Crystal record: Rb5AuSe3 (P-62m)

Rb5AuSe3 was modelled from Rb5AgSe3 (P-62m; itself a randomly generated crystal) by replacing Ag by Au.

Structure relaxed by PBE in our DFT code. Also run on that structure: the hybrid r2SCAN0 (VASP) and r2SCAN+D3(BJ) (VASP). Relaxed separately: the machine-learned potential PET-MAD-S 1.6.

Computing times, on virtual CPUs of a shared Intel Xeon (Granite Rapids) server
Method | k-points | One run
PBE (our DFT code) | 4×4×5 | 85 s on 1 CPU
r2SCAN+D3(BJ) (VASP) | 4×4×5 | not given
r2SCAN0 (VASP) | 2×2×3 | not given
PET-MAD-S 1.6 | n/a | under 1 s on 1 CPU
One run is the wall time to compute the 9-atom cell from scratch, at fixed geometry with those k-points, plus any analysis of its bands, orbitals and charges, which differs between methods.

A machine-learned potential finds that this structure, once disturbed, distorts and gains at least 116 meV per atom.

Band gap (eV): PBE gives 0.63, r2SCAN0 gives 2.22, r2SCAN+D3(BJ) gives 0.93
Formation energy (eV/atom): PBE gives −0.836, PET-MAD-S 1.6 gives −0.988
Volume per atom (Å³): PBE gives 42.75, PET-MAD-S 1.6 gives 41.38
Harmonic-mean electron mass (m_e): PBE gives 0.254, r2SCAN+D3(BJ) gives 0.297
Highest TO phonon at Γ (cm⁻¹): PBE gives 146, PET-MAD-S 1.6 gives 155

In PBE the gap is indirect; the valence edge is mainly Se p and Au d.

At 0 K, PBE finds almost no stiffness against one strain.

{"space_group": "P-62m (No. 189)", "abc_angstrom": [9.295, 9.295, 5.143], "angles": [90, 90, 120], "sites": [["Se", "3f", 0, 0.2845, 0], ["Rb", "3g", 0, 0.7431, 0.5], ["Rb", "2c", 0.3333, 0.6667, 0], ["Au", "1a", 0, 0, 0]]}